Relaxed structures: P-4m2 AlInP2(001) [zincblende (100)] on Fm-3m CaTe(100)

10 cells of AlInP2(001) on 8 of CaTe(100), with [1-30] along [001]; the film is strained by +0.6% and +0.6% in the plane and −0.6% along its normal. The learned potential PET-MAD placed the film on the substrate, for up to three pairs of terminations. DFT then relaxed up to 6 Å on each side of the interface, with the rest of the substrate held and the rest of the film rigid, and the same atoms of each slab alone.

The strained slab of P-4m2 AlInP2(001) [zincblende (100)] alone (40 Al, 40 In and 80 P atoms), relaxed in r2SCAN+rVV10:
160
Lattice="8.994 8.994 0 -8.994 8.994 0 0 0 33.6" pbc="T T F"
In 4.012 5.426 6.607
In -1.385 7.224 6.608
In -6.781 9.024 6.607
In 5.811 10.822 6.608
In 0.414 12.621 6.607
P -1.081 2.881 6.947
P 1.908 4.375 6.948
P -3.489 6.174 6.949
P 6.114 6.479 6.948
P 0.718 8.277 6.948
P 3.707 9.772 6.948
P -4.679 10.077 6.947
P -1.69 11.571 6.948
P 2.516 13.674 6.947
P 0.109 16.967 6.948
Al -0.486 0.93 8.302
Al -2.286 4.527 8.302
Al 1.313 6.326 8.302
Al -4.084 8.126 8.301
Al 4.909 8.125 8.301
Al -0.487 9.924 8.302
Al -5.883 11.723 8.302
Al 3.111 11.723 8.301
Al -2.285 13.522 8.301
Al 1.312 15.32 8.301
P 1.319 1.817 9.608
P -0.493 5.44 9.607
P -5.889 7.239 9.607
P 3.117 7.213 9.608
P -2.279 9.012 9.608
P 6.702 9.037 9.607
P 1.306 10.836 9.607
P -4.09 12.635 9.607
P 4.916 12.609 9.608
P -0.48 14.408 9.608
In 0.411 3.627 11.137
In -4.985 5.426 11.137
In 2.21 9.024 11.137
In -3.187 10.823 11.137
In -1.388 16.219 11.137
In 4.009 5.426 11.156
In -1.388 7.225 11.156
In -6.784 9.024 11.156
In 5.807 10.822 11.156
In 0.411 12.621 11.156
P -1.388 2.727 12.688
P 2.21 4.526 12.688
P -3.187 6.325 12.688
P 5.807 6.325 12.688
P 0.411 8.124 12.688
P -4.985 9.923 12.688
P 4.009 9.923 12.688
P -1.388 11.721 12.688
P 2.21 13.52 12.688
P 0.411 17.118 12.688
Al -0.488 0.929 13.975
Al -2.287 4.526 13.975
Al 1.31 6.325 13.975
Al -4.086 8.124 13.975
Al 4.908 8.124 13.975
Al -0.488 9.923 13.975
Al -5.885 11.721 13.975
Al 3.109 11.721 13.975
Al -2.287 13.52 13.975
Al 1.311 15.319 13.975
P 1.31 1.828 15.262
P -0.488 5.426 15.262
P -5.885 7.224 15.262
P 3.109 7.224 15.262
P -2.287 9.023 15.262
P 6.707 9.023 15.262
P 1.311 10.822 15.262
P -4.086 12.621 15.262
P 4.908 12.621 15.262
P -0.488 14.42 15.262
In 0.411 3.627 16.802
In -4.985 5.426 16.802
In 4.009 5.426 16.802
In -1.388 7.224 16.802
In -6.784 9.023 16.802
In 2.21 9.023 16.802
In -3.187 10.822 16.802
In 5.808 10.822 16.802
In 0.411 12.621 16.802
In -1.388 16.218 16.802
P -1.388 2.727 18.343
P 2.21 4.526 18.343
P -3.187 6.325 18.343
P 5.807 6.325 18.343
P 0.411 8.124 18.343
P -4.985 9.923 18.343
P 4.009 9.923 18.343
P -1.388 11.721 18.343
P 2.21 13.52 18.343
P 0.411 17.118 18.343
Al -0.488 0.929 19.63
Al -2.287 4.526 19.63
Al 1.31 6.325 19.63
Al -4.086 8.124 19.63
Al 4.908 8.124 19.63
Al -0.488 9.923 19.63
Al -5.885 11.721 19.63
Al 3.109 11.721 19.63
Al -2.287 13.52 19.63
Al 1.311 15.319 19.63
P 1.31 1.828 20.917
P -0.488 5.426 20.917
P -5.885 7.224 20.917
P 3.109 7.224 20.917
P -2.287 9.023 20.917
P 6.707 9.023 20.917
P 1.311 10.822 20.917
P -4.086 12.621 20.917
P 4.908 12.621 20.917
P -0.488 14.42 20.917
In 0.411 3.627 22.457
In -4.985 5.426 22.457
In 4.009 5.426 22.457
In -1.388 7.224 22.457
In -6.784 9.023 22.457
In 2.21 9.023 22.457
In -3.187 10.822 22.457
In 5.808 10.822 22.457
In 0.411 12.621 22.457
In -1.388 16.218 22.457
P -1.372 2.734 23.994
P 2.196 4.517 23.992
P -3.2 6.315 23.992
P 5.823 6.331 23.994
P 0.427 8.13 23.994
P -4.97 9.929 23.994
P 3.995 9.913 23.992
P -1.401 11.712 23.992
P 2.226 13.527 23.994
P 0.398 17.108 23.992
Al -0.487 0.925 25.303
Al -2.288 4.524 25.305
Al 1.311 6.322 25.303
Al -4.085 8.121 25.303
Al 4.907 8.122 25.305
Al -0.489 9.92 25.305
Al -5.886 11.719 25.305
Al 3.11 11.718 25.303
Al -2.286 13.517 25.303
Al 1.309 15.317 25.305
P 1.461 1.522 26.656
P -0.642 5.735 26.655
P 3.26 6.919 26.656
P -6.038 7.534 26.655
P -2.136 8.717 26.656
P 6.553 9.332 26.655
P 1.157 11.131 26.655
P 5.059 12.315 26.656
P -4.24 12.93 26.655
P -0.338 14.114 26.656
In 0.404 3.627 26.943
In -4.993 5.425 26.943
In 2.203 9.023 26.943
In -3.194 10.822 26.943
In -1.395 16.218 26.943
